Relaxed point defects in NaAgSnTe2 (Pnma)

Each is one defect in a periodic cell, named by the atoms that it adds and removes. Nearby atoms may have rearranged, and its site needn't be the most stable one. Unless it was free, the lattice is the bulk crystal's, which may come from another functional.

One interstitial H atom (Ag16HNa16Sn16Te32, charge +1), loosely relaxed in r2SCAN+rVV10:
81
Lattice="0 8.9631 -7.6672 0 -8.9631 -7.6672 -16.7285 0 0" pbc="T T T"
Te -13.438 1.121 -13.749
Te -9.044 -1.12 -13.583
Te -0.724 -1.094 -13.255
Te -5.009 1.121 -13.06
Ag -7.834 -3.373 -12.285
Ag -7.803 1.119 -12.277
Na -10.927 -3.36 -12.02
Sn -14.668 -1.135 -12.034
Na -10.937 1.12 -12.035
Sn -14.666 3.376 -12.032
Sn -2.538 1.12 -11.267
Sn -2.039 -3.355 -11.082
Na -5.796 -1.173 -10.946
Na -5.798 3.414 -10.946
Ag -8.885 -1.112 -10.675
Ag -8.887 3.347 -10.671
Te -11.652 -5.606 -9.892
Te -11.631 -1.124 -9.874
Te -11.634 3.361 -9.872
Te -15.992 -3.361 -9.802
Te -15.991 1.122 -9.836
Te -15.99 5.602 -9.803
Te -7.645 -3.378 -9.358
H -14.372 1.12 -9.382
Te -7.626 1.12 -9.379
Te -7.647 5.617 -9.356
Te -3.282 -5.572 -9.329
Te -3.231 -1.088 -9.32
Te -3.229 3.331 -9.324
Ag -0.533 -5.59 -8.501
Ag -0.493 -1.122 -8.483
Ag -0.494 3.362 -8.482
Ag -0.53 7.828 -8.503
Na -14.163 -5.624 -8.22
Na -14.124 -1.229 -8.16
Na -14.125 3.468 -8.158
Na -14.161 7.868 -8.221
Sn -10.452 -7.843 -8.144
Sn -10.459 -3.373 -8.113
Sn -10.428 1.118 -8.12
Sn -10.46 5.61 -8.111
Na -2.589 -7.843 -7.267
Sn -6.307 -5.522 -7.224
Na -2.573 -3.365 -7.154
Sn -6.299 -1.101 -7.198
Sn -6.299 3.341 -7.196
Na -2.574 5.605 -7.155
Sn -6.309 7.766 -7.226
Na -2.585 1.121 -7.141
Ag -16.197 -7.842 -6.907
Ag -16.204 -3.39 -6.871
Ag -16.203 5.632 -6.871
Ag -16.209 1.124 -6.829
Te -13.431 -3.388 -6.052
Te -13.444 1.12 -6.107
Te -13.432 5.63 -6.053
Te -9.041 -5.605 -5.915
Te -9.074 -1.127 -5.941
Te -9.072 3.364 -5.941
Te -0.724 -5.629 -5.584
Te -0.697 -1.131 -5.587
Te -0.7 3.374 -5.587
Te -5.082 -3.345 -5.463
Te -5.083 5.589 -5.463
Te -5.082 1.12 -5.444
Ag -7.834 -3.352 -4.615
Ag -7.844 1.12 -4.631
Na -10.927 -3.365 -4.351
Na -10.947 1.12 -4.37
Sn -14.634 -1.109 -4.304
Sn -14.635 3.349 -4.303
Sn -2.036 -3.362 -3.417
Sn -2.111 1.122 -3.406
Na -5.806 -1.112 -3.315
Na -5.806 3.354 -3.316
Ag -8.896 -1.12 -3.023
Ag -8.897 3.359 -3.024
Te -11.648 -1.119 -2.221
Te -16.037 1.121 -2.15
Te -3.28 -1.148 -1.663
Te -7.653 1.123 -1.723

One interstitial H atom (Ag16HNa16Sn16Te32, charge -1), loosely relaxed in r2SCAN+rVV10:
81
Lattice="0 8.9631 -7.6672 0 -8.9631 -7.6672 -16.7285 0 0" pbc="T T T"
Te -13.405 1.129 -13.75
Te -9.13 -1.131 -13.602
Te -0.652 -1.071 -13.289
Te -5.061 0.925 -12.937
Ag -7.853 -3.36 -12.285
Ag -7.858 1.105 -12.314
Na -10.945 -3.374 -11.999
Sn -14.592 -1.091 -11.971
Na -10.928 1.193 -12.021
Sn -14.599 3.361 -11.986
Sn -1.988 -3.292 -11.199
Sn -2.126 1.101 -11.077
Na -5.864 3.361 -10.977
Na -5.839 -1.212 -10.828
Ag -8.899 -1.151 -10.67
Ag -8.936 3.361 -10.73
Te -11.66 -5.605 -9.876
Te -11.663 -1.106 -9.9
Te -15.957 -3.362 -9.85
Te -16.016 1.12 -9.811
Te -11.685 3.361 -9.832
Te -16.009 5.603 -9.81
Te -3.098 -5.604 -9.65
Te -7.67 -3.383 -9.382
Te -7.698 1.125 -9.381
Te -7.699 5.594 -9.382
Te -3.244 -1.164 -9.305
Te -3.312 3.357 -9.307
Ag -0.482 -5.602 -8.508
Ag -0.502 -1.149 -8.523
Ag -0.555 3.362 -8.528
Ag -0.496 7.869 -8.524
Na -14.142 -5.602 -8.197
Na -14.147 -1.119 -8.202
Na -14.203 3.36 -8.189
Na -14.145 7.842 -8.2
Sn -10.399 -7.797 -8.07
Sn -10.399 -3.41 -8.072
Sn -10.485 1.113 -8.116
Sn -10.483 5.609 -8.117
Sn -6.372 -1.101 -7.164
Na -2.587 1.079 -7.165
Sn -6.322 3.36 -7.206
Na -2.587 5.639 -7.167
Sn -6.37 7.821 -7.167
Na -2.589 -7.726 -7.143
Na -2.589 -3.479 -7.145
Sn -5.334 -5.6 -7.045
Ag -16.152 -7.824 -6.934
Ag -16.153 -3.379 -6.937
Ag -16.192 1.098 -6.916
Ag -16.191 5.622 -6.919
H -3.541 -5.602 -6.581
Te -13.406 -3.366 -6.083
Te -13.431 1.11 -6.07
Te -13.43 5.616 -6.065
Te -9.075 -5.603 -5.942
Te -9.135 -1.113 -5.936
Te -9.094 3.361 -5.937
Te -0.616 -5.6 -5.59
Te -0.654 -1.172 -5.623
Te -0.677 3.36 -5.627
Te -5.098 1.133 -5.444
Te -5.102 5.586 -5.447
Te -5.062 -3.166 -5.268
Ag -7.861 -3.345 -4.649
Ag -7.855 1.117 -4.619
Na -10.93 -3.438 -4.355
Sn -14.592 -1.147 -4.305
Na -10.946 1.127 -4.331
Sn -14.63 3.362 -4.319
Sn -1.985 1.048 -3.533
Sn -2.126 -3.343 -3.409
Na -5.837 -1.028 -3.161
Na -5.838 3.361 -3.228
Ag -8.898 -1.092 -3.003
Ag -8.913 3.359 -3.025
Te -11.662 -1.138 -2.232
Te -15.959 1.122 -2.183
Te -7.664 1.143 -1.716
Te -3.24 -1.077 -1.633

One interstitial H atom (Ag16HNa16Sn16Te32, atomic moments summing to 0.5 μB), relaxed in r2SCAN+rVV10:
81
Lattice="0 8.9631 -7.6672 0 -8.9631 -7.6672 -16.7285 0 0" pbc="T T T"
Te -13.425 1.121 -13.76
Te -9.098 -1.122 -13.618
Te -0.686 -1.11 -13.231
Te -5.127 1.123 -13.162
Ag -7.83 -3.351 -12.321
Ag -7.851 1.118 -12.314
Na -10.926 -3.362 -12.038
Sn -14.631 -1.12 -11.998
Na -10.947 1.121 -12.026
Sn -14.632 3.363 -11.998
Sn -2.083 -3.36 -11.054
Sn -2.254 1.119 -11.059
Na -5.782 -1.12 -10.978
Na -5.783 3.361 -10.978
Ag -8.885 -1.122 -10.699
Ag -8.887 3.363 -10.699
Te -11.653 -5.604 -9.904
Te -11.635 -1.136 -9.896
Te -16.005 1.121 -9.85
Te -11.637 3.371 -9.897
Te -16.008 -3.36 -9.796
Te -16.006 5.599 -9.795
Te -7.651 -3.366 -9.411
Te -7.649 1.123 -9.399
Te -7.651 5.605 -9.407
Te -3.281 -5.607 -9.293
Te -3.273 -1.136 -9.278
H -14.265 1.122 -9.304
Te -3.277 3.371 -9.274
Ag -0.532 -5.598 -8.484
Ag -0.498 -1.106 -8.489
Ag -0.5 3.348 -8.487
Ag -0.528 7.835 -8.481
Na -14.164 -5.597 -8.21
Na -14.131 -1.148 -8.179
Na -14.131 3.391 -8.177
Na -14.163 7.84 -8.209
Sn -10.456 -7.842 -8.14
Sn -10.429 -3.37 -8.147
Sn -10.453 1.119 -8.148
Sn -10.429 5.606 -8.147
Sn -6.33 -5.607 -7.228
Sn -6.281 -1.134 -7.208
Sn -6.279 3.376 -7.207
Sn -6.328 7.851 -7.23
Na -2.571 -7.844 -7.128
Na -2.573 -3.371 -7.146
Na -2.582 1.12 -7.142
Na -2.571 5.61 -7.145
Ag -16.189 -7.842 -6.892
Ag -16.202 -3.374 -6.883
Ag -16.199 5.613 -6.88
Ag -16.228 1.123 -6.836
Te -13.438 -3.365 -6.058
Te -13.467 1.12 -6.062
Te -13.436 5.61 -6.061
Te -9.075 -1.128 -5.953
Te -9.071 3.365 -5.958
Te -9.096 -5.603 -5.948
Te -0.693 -5.615 -5.566
Te -0.71 -1.133 -5.582
Te -0.709 3.373 -5.579
Te -5.077 -3.37 -5.454
Te -5.089 1.121 -5.457
Te -5.076 5.614 -5.454
Ag -7.829 -3.369 -4.651
Ag -7.846 1.117 -4.654
Na -10.927 -3.358 -4.369
Na -10.952 1.119 -4.373
Sn -14.657 -1.12 -4.299
Sn -14.652 3.362 -4.297
Sn -2.082 -3.365 -3.386
Sn -2.091 1.122 -3.388
Na -5.796 -1.121 -3.311
Na -5.796 3.362 -3.311
Ag -8.899 3.361 -3.051
Ag -8.898 -1.12 -3.044
Te -11.654 -1.12 -2.234
Te -16.025 1.12 -2.134
Te -7.656 1.125 -1.739
Te -3.277 -1.115 -1.631
